Relaxed structures: Fd-3m LaRh2(110) on Fm-3m TiC(100)

2 cells of LaRh2(110) on 9 of TiC(100), with [1-12] along [011]; the film is strained by +4.2% and −1.8% in the plane and −0.6% along its normal. The learned potential PET-MAD placed the film on the substrate, for up to three pairs of terminations. DFT then relaxed up to 6 Å on each side of the interface, with the rest of the substrate held and the rest of the film rigid, and the same atoms of each slab alone.

The interface (54 C, 20 La, 40 Rh and 54 Ti atoms), relaxed in r2SCAN+rVV10:
168
Lattice="-9.1767 0 0 -3.0589 -9.1767 0 0 0 38.4" pbc="T T F"
C -9.178 -6.118 6.876
C -6.119 -6.118 6.876
C -3.06 -6.118 6.876
C -9.178 -3.059 6.876
C -6.119 -3.059 6.876
C -3.06 -3.059 6.876
C -6.119 0 6.876
C -3.06 0 6.876
C -0.001 0 6.876
Ti -10.708 -7.647 6.976
Ti -7.649 -7.647 6.976
Ti -4.59 -7.647 6.976
Ti -7.649 -4.588 6.976
Ti -4.59 -4.588 6.976
Ti -1.531 -4.588 6.976
Ti -7.649 -1.529 6.976
Ti -4.59 -1.529 6.976
Ti -1.531 -1.529 6.976
C -10.708 -7.648 9.049
C -7.649 -7.648 9.049
C -4.59 -7.648 9.049
C -7.649 -4.589 9.049
C -4.59 -4.589 9.049
C -1.531 -4.589 9.049
C -7.649 -1.53 9.049
C -4.59 -1.53 9.049
C -1.531 -1.53 9.049
Ti -9.178 -9.175 9.066
Ti -6.119 -9.175 9.066
Ti -3.06 -9.175 9.066
Ti -9.178 -6.116 9.066
Ti -6.119 -6.116 9.066
Ti -3.06 -6.116 9.066
Ti -9.178 -3.057 9.066
Ti -6.119 -3.057 9.066
Ti -3.06 -3.057 9.066
Ti -10.707 -7.645 11.21
Ti -7.648 -7.645 11.21
Ti -4.589 -7.645 11.21
C -9.177 -6.119 11.202
C -6.118 -6.119 11.202
C -3.059 -6.119 11.202
Ti -7.648 -4.586 11.21
Ti -4.589 -4.586 11.21
Ti -1.53 -4.586 11.21
C -9.177 -3.06 11.202
C -6.118 -3.06 11.202
C -3.059 -3.06 11.202
Ti -7.648 -1.527 11.21
Ti -4.589 -1.527 11.21
Ti -1.53 -1.527 11.21
C -6.118 -0.001 11.202
C -3.059 -0.001 11.202
C 0 -0.001 11.202
Ti -12.231 -9.175 13.364
C -10.707 -7.646 13.387
C -7.649 -7.648 13.375
C -4.588 -7.645 13.375
Ti -9.183 -6.118 13.364
Ti -6.116 -6.115 13.361
Ti -3.058 -6.113 13.367
C -7.649 -4.587 13.377
C -4.586 -4.589 13.37
C -1.534 -4.592 13.367
Ti -9.178 -3.058 13.363
Ti -6.118 -3.055 13.367
Ti -3.061 -3.062 13.368
C -7.645 -1.524 13.367
C -4.593 -1.527 13.37
C -1.53 -1.528 13.377
Ti -6.12 -0.003 13.367
Ti -3.062 -0.001 13.361
C -6.114 -9.168 15.529
C -3.062 -9.172 15.535
Ti -10.707 -7.646 15.52
Ti -7.65 -7.648 15.499
Ti -4.587 -7.645 15.499
C -9.176 -6.121 15.534
C -6.123 -6.125 15.529
Ti -10.704 -4.593 15.517
Ti -7.65 -4.59 15.491
Ti -4.593 -4.595 15.512
C -9.178 -3.058 15.521
C -6.12 -3.061 15.537
C -3.058 -3.055 15.537
Ti -7.652 -1.523 15.518
Ti -4.586 -1.521 15.512
Ti -1.529 -1.526 15.491
C -9.18 -9.165 15.561
C -3.057 -6.128 15.56
Ti -6.091 -9.163 17.604
Ti -9.153 -6.112 17.608
Ti -6.146 -6.129 17.603
Ti -9.178 -3.058 17.583
Ti -6.134 -3.062 17.599
Ti -3.044 -3.054 17.599
Ti -0.026 -0.003 17.609
Ti -9.174 -9.167 17.653
Ti -3.063 -6.125 17.652
C -4.593 -4.593 17.653
C -1.525 -4.567 17.653
C -7.654 -1.549 17.654
C -4.586 -1.523 17.652
C -4.591 -7.675 17.769
C -10.707 -7.646 17.829
C -7.646 -7.617 17.769
C -7.646 -4.582 17.758
C -1.533 -1.534 17.757
Rh -10.37 -4.838 19.604
Rh -4.873 -4.85 19.576
Rh -7.994 -1.276 19.606
Rh -4.309 -1.261 19.574
Rh -10.706 -7.65 19.94
La -4.364 -7.836 20.464
La -7.87 -7.444 20.462
La -7.593 -3.882 20.587
La -1.588 -2.225 20.588
Rh -3.038 -5.334 21.241
Rh -6.145 -0.764 21.233
Rh -4.59 -3.052 21.372
Rh -9.794 -5.469 22.135
Rh -8.565 -0.621 22.135
Rh -5.503 -5.463 22.16
Rh -3.683 -0.636 22.16
Rh -9.18 -3.047 23.443
La -9.143 -8.221 23.534
Rh -6.122 -7.637 23.526
La -3.103 -7.048 23.537
Rh -7.655 -5.4 23.581
La -2.946 -3.593 23.609
La -6.242 -2.498 23.605
Rh -1.53 -0.695 23.579
Rh -9.945 -5.338 24.866
Rh -5.359 -5.343 24.869
Rh -8.418 -0.755 24.869
Rh -3.827 -0.75 24.866
La -4.587 -8.249 26.211
Rh -10.707 -7.634 26.208
La -7.653 -7.021 26.21
Rh -3.063 -5.343 26.207
La -7.646 -3.661 26.211
Rh -4.589 -3.045 26.208
La -1.535 -2.433 26.21
Rh -6.122 -0.754 26.207
Rh -9.921 -5.337 27.577
Rh -5.378 -5.349 27.577
Rh -8.437 -0.761 27.577
Rh -3.803 -0.749 27.577
La -9.166 -8.257 28.775
La -3.067 -7.019 28.775
La -3.048 -3.669 28.775
La -6.126 -2.431 28.775
Rh -6.114 -7.635 28.959
Rh -7.651 -5.34 28.962
Rh -9.173 -3.047 28.959
Rh -1.533 -0.751 28.962
Rh -5.365 -5.38 30.26
Rh -9.935 -5.302 30.26
Rh -8.424 -0.791 30.26
Rh -3.817 -0.714 30.26
Rh -10.697 -7.64 31.308
Rh -4.58 -3.052 31.308
Rh -3.063 -5.351 31.395
Rh -6.122 -0.763 31.395
La -4.318 -8.087 31.565
La -7.92 -7.154 31.555
La -7.377 -3.499 31.565
La -1.802 -2.565 31.555

The strained slab of Fd-3m LaRh2(110) alone (20 La and 40 Rh atoms), relaxed in r2SCAN+rVV10:
60
Lattice="-9.1767 0 0 -3.0589 -9.1767 0 0 0 25.6" pbc="T T F"
Rh -9.784 -5.289 6.887
Rh -5.547 -5.345 6.888
Rh -8.606 -0.753 6.887
Rh -3.669 -0.705 6.886
La -4.455 -8.124 7.595
La -7.811 -7.105 7.604
La -7.517 -3.535 7.599
La -1.697 -2.517 7.599
Rh -3.076 -5.321 8.066
Rh -6.136 -0.733 8.067
Rh -10.722 -7.613 8.165
Rh -4.606 -3.026 8.165
Rh -9.943 -5.304 9.421
Rh -5.386 -5.336 9.421
Rh -8.446 -0.746 9.421
Rh -3.825 -0.716 9.42
La -9.145 -8.185 10.631
Rh -6.135 -7.615 10.632
La -3.128 -7.045 10.629
Rh -7.665 -5.321 10.623
La -3.026 -3.596 10.63
Rh -9.194 -3.026 10.632
La -6.187 -2.456 10.629
Rh -1.547 -0.733 10.623
Rh -9.958 -5.318 12.025
Rh -5.373 -5.324 12.028
Rh -8.432 -0.735 12.028
Rh -3.841 -0.73 12.025
La -4.601 -8.229 13.369
Rh -10.721 -7.614 13.366
La -7.667 -7.001 13.368
Rh -3.077 -5.323 13.366
La -7.66 -3.641 13.369
Rh -4.603 -3.025 13.366
La -1.549 -2.413 13.368
Rh -6.136 -0.735 13.366
Rh -9.935 -5.317 14.735
Rh -5.392 -5.329 14.735
Rh -8.451 -0.741 14.735
Rh -3.817 -0.729 14.735
La -9.179 -8.237 15.934
La -3.081 -6.999 15.933
La -3.062 -3.649 15.934
La -6.14 -2.411 15.933
Rh -6.127 -7.615 16.117
Rh -7.665 -5.32 16.12
Rh -9.186 -3.027 16.117
Rh -1.547 -0.731 16.12
Rh -5.379 -5.36 17.418
Rh -9.949 -5.282 17.418
Rh -8.438 -0.771 17.418
Rh -3.831 -0.694 17.418
Rh -10.711 -7.62 18.466
Rh -4.593 -3.032 18.466
Rh -3.077 -5.331 18.553
Rh -6.136 -0.743 18.553
La -4.332 -8.067 18.724
La -7.934 -7.134 18.713
La -7.39 -3.479 18.724
La -1.816 -2.545 18.713

The interface (54 C, 20 La, 40 Rh and 54 Ti atoms), relaxed in r2SCAN+rVV10:
168
Lattice="-9.1767 0 0 -3.0589 -9.1767 0 0 0 40.32" pbc="T T F"
C -9.178 -6.118 7.429
C -6.119 -6.118 7.429
C -3.06 -6.118 7.429
C -9.178 -3.059 7.429
C -6.119 -3.059 7.429
C -3.06 -3.059 7.429
C -6.119 0 7.429
C -3.06 0 7.429
C -0.001 0 7.429
Ti -10.708 -7.647 7.53
Ti -7.649 -7.647 7.53
Ti -4.59 -7.647 7.53
Ti -7.649 -4.588 7.53
Ti -4.59 -4.588 7.53
Ti -1.531 -4.588 7.53
Ti -7.649 -1.529 7.53
Ti -4.59 -1.529 7.53
Ti -1.531 -1.529 7.53
Ti -9.178 -9.175 9.619
Ti -6.119 -9.175 9.619
Ti -3.06 -9.175 9.619
C -10.708 -7.648 9.603
C -7.649 -7.648 9.603
C -4.59 -7.648 9.603
Ti -9.178 -6.116 9.619
Ti -6.119 -6.116 9.619
Ti -3.06 -6.116 9.619
C -7.649 -4.589 9.603
C -4.59 -4.589 9.603
C -1.531 -4.589 9.603
Ti -9.178 -3.057 9.619
Ti -6.119 -3.057 9.619
Ti -3.06 -3.057 9.619
C -7.649 -1.53 9.603
C -4.59 -1.53 9.603
C -1.531 -1.53 9.603
Ti -10.707 -7.645 11.763
Ti -7.648 -7.645 11.763
Ti -4.589 -7.645 11.763
C -9.177 -6.119 11.756
C -6.118 -6.119 11.756
C -3.059 -6.119 11.756
Ti -7.648 -4.586 11.763
Ti -4.589 -4.586 11.763
Ti -1.53 -4.586 11.763
C -9.177 -3.06 11.756
C -6.118 -3.06 11.756
C -3.059 -3.06 11.756
Ti -7.648 -1.527 11.763
Ti -4.589 -1.527 11.763
Ti -1.53 -1.527 11.763
C -6.118 -0.001 11.756
C -3.059 -0.001 11.756
C 0 -0.001 11.756
C -10.709 -7.649 13.928
C -7.648 -7.647 13.932
C -4.589 -7.645 13.927
Ti -9.175 -6.112 13.907
Ti -6.117 -6.111 13.917
Ti -3.066 -6.115 13.914
C -7.646 -4.585 13.915
C -4.591 -4.587 13.93
C -1.531 -4.586 13.929
Ti -9.173 -3.054 13.921
Ti -6.119 -3.06 13.928
Ti -3.062 -3.054 13.915
C -7.647 -1.527 13.931
C -4.587 -1.528 13.934
C -1.53 -1.525 13.927
Ti -6.121 -0.004 13.912
Ti -3.056 -0.003 13.915
Ti -0.002 -0.004 13.915
Ti -7.655 -7.652 16.034
Ti -10.704 -7.647 16.035
Ti -1.532 -4.583 16.036
C -9.172 -9.172 16.109
C -6.127 -9.174 16.096
C -3.057 -9.171 16.084
Ti -4.593 -7.644 16.064
C -9.187 -6.125 16.085
C -6.122 -6.123 16.078
C -3.053 -6.113 16.087
Ti -7.646 -4.582 16.066
Ti -4.59 -4.578 16.077
C -9.181 -3.055 16.08
C -3.061 -3.055 16.096
C -6.109 -3.047 16.104
Ti -7.634 -1.529 16.082
Ti -4.596 -1.531 16.059
Ti -1.531 -1.527 16.072
Ti -3.06 -9.176 18.133
Ti -9.197 -6.121 18.136
Ti -6.142 -6.129 18.135
Ti -3.035 -6.104 18.149
Ti -3.047 -3.049 18.15
Ti -9.168 -9.162 18.189
Ti -6.14 -9.173 18.16
C -4.597 -7.639 18.248
C -7.668 -4.599 18.151
Ti -9.185 -3.063 18.15
Ti -6.091 -3.043 18.234
C -10.71 -7.632 18.318
C -4.577 -4.585 18.264
C -1.529 -4.585 18.302
C -7.65 -1.516 18.262
C -4.569 -1.521 18.348
C -1.526 -1.538 18.252
C -7.657 -7.658 18.351
Rh -7.593 -4.56 20.101
Rh -4.686 -4.857 20.229
Rh -4.653 -7.516 20.27
Rh -7.676 -1.514 20.26
Rh -1.368 -1.213 20.262
La -11.174 -7.918 20.879
La -1.386 -4.15 20.946
La -7.439 -7.172 21.009
La -4.099 -1.538 21.075
Rh -6.136 -3.165 21.627
Rh -4.993 -8.944 22.49
Rh -6.564 -0.061 22.458
Rh -8.168 -4.487 22.619
Rh -3.716 -4.273 22.606
La -9.129 -1.674 23.355
Rh -7.327 -8.901 23.817
Rh -8.994 -6.73 23.753
La -5.841 -5.969 23.767
Rh -10.494 -4.472 23.867
Rh -2.746 -2.072 23.907
La -2.792 -7.269 23.985
La -5.854 -2.528 24.127
Rh -9.656 -8.912 25.199
Rh -5.034 -8.927 25.151
Rh -8.149 -4.458 25.217
Rh -3.525 -4.344 25.267
Rh -11.946 -8.933 26.527
La -7.352 -7.251 26.53
Rh -4.295 -6.636 26.527
La -10.417 -6.023 26.529
Rh -5.828 -4.345 26.527
La -1.234 -2.663 26.53
Rh -7.353 -2.047 26.527
La -4.3 -1.435 26.529
Rh -5.083 -8.949 27.827
Rh -8.142 -4.361 27.827
Rh -9.625 -8.941 27.89
Rh -3.507 -4.353 27.89
La -2.692 -7.266 29.174
La -5.853 -6.1 29.211
La -5.751 -2.678 29.174
La -8.912 -1.512 29.211
Rh -7.348 -8.893 29.269
Rh -8.85 -6.638 29.288
Rh -10.407 -4.304 29.269
Rh -2.732 -2.05 29.288
Rh -5.024 -8.94 30.436
Rh -8.082 -4.352 30.436
Rh -9.617 -8.889 30.605
Rh -3.5 -4.3 30.605
Rh -11.939 -8.903 31.744
Rh -4.298 -6.64 31.663
Rh -5.821 -4.314 31.744
Rh -7.357 -2.051 31.663
La -10.556 -5.918 31.951
La -4.438 -1.33 31.951
La -7.042 -6.867 32.347
La -0.924 -2.279 32.347
Rh -5.318 -8.937 32.941
Rh -8.377 -4.349 32.941

The strained slab of Fd-3m LaRh2(110) alone (20 La and 40 Rh atoms), relaxed in r2SCAN+rVV10:
60
Lattice="-9.1767 0 0 -3.0589 -9.1767 0 0 0 26.88" pbc="T T F"
La -6.391 -6.287 6.763
Rh -7.981 -4.429 7.218
Rh -5.295 -8.348 7.253
La -1.066 -2.345 8.281
Rh -12.03 -8.955 8.483
La -10.134 -6.164 8.487
La -4.508 -0.8 8.477
Rh -5.699 -4.117 8.631
Rh -7.483 -2.037 8.619
Rh -4.075 -6.478 8.73
Rh -9.734 -8.884 9.777
Rh -5.037 -8.909 9.83
Rh -8.106 -4.308 9.821
Rh -3.403 -4.192 9.759
La -6.05 -6.201 10.757
Rh -7.381 -8.956 11.089
Rh -8.931 -6.611 11.115
Rh -10.365 -4.253 11.067
La -5.721 -2.667 11.11
Rh -2.691 -1.975 11.069
La -2.775 -7.13 11.164
La -8.849 -1.42 11.188
Rh -5.037 -8.854 12.42
Rh -8.05 -4.322 12.419
Rh -3.519 -4.304 12.403
Rh -9.635 -8.874 12.469
Rh -11.932 -8.89 13.774
La -7.338 -7.209 13.778
Rh -4.281 -6.593 13.775
La -10.404 -5.98 13.776
Rh -5.814 -4.302 13.774
La -1.22 -2.62 13.778
Rh -7.34 -2.005 13.775
La -4.286 -1.392 13.776
Rh -9.612 -8.899 15.138
Rh -5.07 -8.907 15.075
Rh -8.129 -4.318 15.075
Rh -3.494 -4.31 15.138
La -2.679 -7.223 16.421
La -5.737 -2.635 16.421
Rh -7.334 -8.85 16.517
Rh -8.836 -6.596 16.535
La -5.84 -6.058 16.459
Rh -10.393 -4.261 16.517
Rh -2.718 -2.007 16.535
La -8.898 -1.469 16.459
Rh -5.01 -8.897 17.683
Rh -8.069 -4.309 17.683
Rh -9.604 -8.846 17.852
Rh -3.486 -4.258 17.852
Rh -4.284 -6.597 18.911
Rh -7.343 -2.009 18.911
Rh -11.925 -8.86 18.991
Rh -5.807 -4.272 18.991
La -10.542 -5.875 19.199
La -4.425 -1.287 19.199
La -7.029 -6.824 19.594
La -0.911 -2.236 19.594
Rh -5.304 -8.894 20.188
Rh -8.363 -4.306 20.188

The interface (54 C, 20 La, 40 Rh and 54 Ti atoms), relaxed in r2SCAN+rVV10:
168
Lattice="-9.1767 0 0 -3.0589 -9.1767 0 0 0 38.4" pbc="T T F"
C -9.178 -6.118 6.731
C -6.119 -6.118 6.731
C -3.06 -6.118 6.731
C -9.178 -3.059 6.731
C -6.119 -3.059 6.731
C -3.06 -3.059 6.731
C -6.119 0 6.731
C -3.06 0 6.731
C -0.001 0 6.731
Ti -10.708 -7.647 6.831
Ti -7.649 -7.647 6.831
Ti -4.59 -7.647 6.831
Ti -7.649 -4.588 6.831
Ti -4.59 -4.588 6.831
Ti -1.531 -4.588 6.831
Ti -7.649 -1.529 6.831
Ti -4.59 -1.529 6.831
Ti -1.531 -1.529 6.831
Ti -9.178 -9.175 8.921
Ti -6.119 -9.175 8.921
Ti -3.06 -9.175 8.921
C -10.708 -7.648 8.904
C -7.649 -7.648 8.904
C -4.59 -7.648 8.904
Ti -9.178 -6.116 8.921
Ti -6.119 -6.116 8.921
Ti -3.06 -6.116 8.921
C -7.649 -4.589 8.904
C -4.59 -4.589 8.904
C -1.531 -4.589 8.904
Ti -9.178 -3.057 8.921
Ti -6.119 -3.057 8.921
Ti -3.06 -3.057 8.921
C -7.649 -1.53 8.904
C -4.59 -1.53 8.904
C -1.531 -1.53 8.904
Ti -10.707 -7.645 11.065
Ti -7.648 -7.645 11.065
Ti -4.589 -7.645 11.065
C -9.177 -6.119 11.057
C -6.118 -6.119 11.057
C -3.059 -6.119 11.057
Ti -7.648 -4.586 11.065
Ti -4.589 -4.586 11.065
Ti -1.53 -4.586 11.065
C -9.177 -3.06 11.057
C -6.118 -3.06 11.057
C -3.059 -3.06 11.057
Ti -7.648 -1.527 11.065
Ti -4.589 -1.527 11.065
Ti -1.53 -1.527 11.065
C -6.118 -0.001 11.057
C -3.059 -0.001 11.057
C 0 -0.001 11.057
C -10.706 -7.646 13.233
C -7.649 -7.645 13.237
C -4.59 -7.647 13.234
Ti -9.175 -6.117 13.209
Ti -6.12 -6.116 13.209
Ti -3.059 -6.117 13.203
C -7.646 -4.588 13.237
C -4.589 -4.587 13.233
C -1.529 -4.586 13.234
Ti -9.178 -3.054 13.213
Ti -6.12 -3.055 13.211
Ti -3.055 -3.057 13.215
C -7.647 -1.527 13.236
C -4.59 -1.53 13.236
C -1.53 -1.528 13.233
Ti -6.117 -0.001 13.211
Ti -3.059 -0.003 13.213
Ti -0.005 0 13.215
Ti -10.703 -7.652 15.336
Ti -4.608 -7.653 15.347
Ti -10.687 -4.58 15.346
Ti -4.591 -4.582 15.336
C -9.172 -9.169 15.415
C -6.125 -9.175 15.381
C -3.064 -9.169 15.409
Ti -7.639 -7.64 15.351
C -9.172 -6.117 15.386
C -6.123 -6.116 15.386
C -3.059 -6.117 15.38
Ti -7.655 -4.593 15.351
C -9.17 -3.059 15.381
C -6.122 -3.065 15.415
C -3.053 -3.064 15.41
Ti -7.649 -1.522 15.354
Ti -4.586 -1.535 15.354
Ti -1.53 -1.528 15.372
Ti -9.188 -6.111 17.446
Ti -6.106 -6.122 17.446
Ti -3.059 -6.117 17.373
Ti -9.174 -9.167 17.46
Ti -3.077 -9.133 17.473
Ti -6.12 -3.066 17.46
Ti -3.04 -3.099 17.473
Ti -9.169 -3.025 17.451
Ti -3.066 -0.031 17.452
C -10.718 -7.649 17.619
C -4.575 -4.584 17.619
C -7.637 -1.513 17.602
C -4.598 -1.543 17.602
C -1.529 -1.528 17.582
C -7.638 -7.63 17.723
C -4.592 -7.613 17.662
C -10.702 -4.62 17.663
C -7.656 -4.603 17.723
Rh -5.844 -8.007 19.587
Rh -7.645 -6.114 19.593
Rh -9.448 -4.223 19.587
Rh -1.528 -1.526 19.629
La -10.671 -6.986 20.146
La -4.619 -5.244 20.146
La -4.324 -1.613 20.134
La -7.911 -1.441 20.133
Rh -8.231 -8.288 21.19
Rh -7.056 -3.937 21.189
Rh -3.924 -8.517 21.261
Rh -2.189 -3.709 21.261
Rh -10.679 -8.437 22.512
Rh -4.609 -3.789 22.513
La -6.111 -6.695 22.646
Rh -3.055 -6.112 22.585
La -9.177 -5.531 22.645
Rh -6.114 -1.524 22.562
La -9.255 -2.204 22.769
La -2.971 -0.845 22.766
Rh -8.405 -8.416 23.888
Rh -3.786 -8.38 23.921
Rh -6.883 -3.807 23.889
Rh -2.325 -3.843 23.919
Rh -6.115 -8.409 25.249
Rh -7.641 -6.111 25.249
Rh -9.174 -3.82 25.249
Rh -1.523 -1.523 25.249
La -10.698 -6.727 25.252
La -4.587 -5.498 25.251
La -4.58 -2.139 25.252
La -7.646 -0.91 25.251
Rh -8.408 -8.404 26.587
Rh -3.823 -8.409 26.591
Rh -6.881 -3.821 26.591
Rh -2.29 -3.816 26.587
Rh -10.704 -8.409 27.97
La -6.057 -6.68 27.987
Rh -3.053 -6.111 27.999
La -9.235 -5.54 27.989
Rh -4.587 -3.82 27.97
La -9.115 -2.091 27.987
Rh -6.111 -1.523 27.999
La -3.117 -0.952 27.989
Rh -8.448 -8.447 29.245
Rh -3.782 -8.363 29.244
Rh -2.33 -3.858 29.245
Rh -6.841 -3.775 29.244
Rh -6.119 -8.409 30.508
Rh -7.644 -6.112 30.496
Rh -9.178 -3.821 30.508
Rh -1.526 -1.524 30.496
La -10.539 -6.606 31.042
La -4.758 -5.611 31.046
La -4.421 -2.017 31.042
La -7.817 -1.023 31.046
Rh -8.52 -8.381 31.741
Rh -3.719 -8.419 31.74
Rh -6.778 -3.83 31.74
Rh -2.402 -3.793 31.741

The strained slab of Fd-3m LaRh2(110) alone (20 La and 40 Rh atoms), relaxed in r2SCAN+rVV10:
60
Lattice="-9.1767 0 0 -3.0589 -9.1767 0 0 0 25.6" pbc="T T F"
La -10.605 -6.306 6.935
La -4.468 -1.728 6.929
La -4.999 -5.418 6.958
La -8.034 -0.823 6.972
Rh -6.133 -7.953 7.074
Rh -9.193 -3.368 7.078
Rh -8.04 -5.93 7.191
Rh -1.92 -1.343 7.189
Rh -8.416 -8.416 8.219
Rh -3.847 -8.298 8.23
Rh -2.299 -3.831 8.217
Rh -6.906 -3.708 8.231
Rh -10.7 -8.371 9.464
Rh -3.067 -6.086 9.524
Rh -4.582 -3.783 9.461
Rh -6.123 -1.498 9.524
La -6.111 -6.688 9.712
La -9.182 -5.486 9.74
La -9.172 -2.101 9.711
La -3.067 -0.896 9.741
Rh -8.425 -8.423 10.894
Rh -3.788 -8.376 10.899
Rh -6.847 -3.787 10.899
Rh -2.308 -3.835 10.894
Rh -6.113 -8.395 12.267
La -10.696 -6.714 12.27
Rh -7.638 -6.098 12.267
La -4.585 -5.485 12.269
Rh -9.172 -3.807 12.267
La -4.578 -2.125 12.27
Rh -1.521 -1.51 12.267
La -7.644 -0.897 12.269
Rh -8.406 -8.391 13.606
Rh -3.82 -8.396 13.609
Rh -6.879 -3.808 13.609
Rh -2.288 -3.802 13.606
Rh -10.702 -8.395 14.989
La -6.054 -6.666 15.005
Rh -3.05 -6.098 15.017
La -9.232 -5.527 15.007
Rh -4.584 -3.807 14.989
La -9.113 -2.078 15.005
Rh -6.109 -1.509 15.017
La -3.115 -0.939 15.007
Rh -8.445 -8.433 16.263
Rh -3.78 -8.35 16.262
Rh -6.839 -3.761 16.262
Rh -2.328 -3.845 16.263
Rh -6.116 -8.396 17.526
Rh -7.642 -6.099 17.514
Rh -9.175 -3.808 17.526
Rh -1.524 -1.511 17.514
La -10.537 -6.592 18.061
La -4.756 -5.598 18.065
La -4.419 -2.004 18.061
La -7.815 -1.01 18.065
Rh -8.517 -8.368 18.759
Rh -3.716 -8.405 18.758
Rh -6.775 -3.817 18.758
Rh -2.4 -3.779 18.759
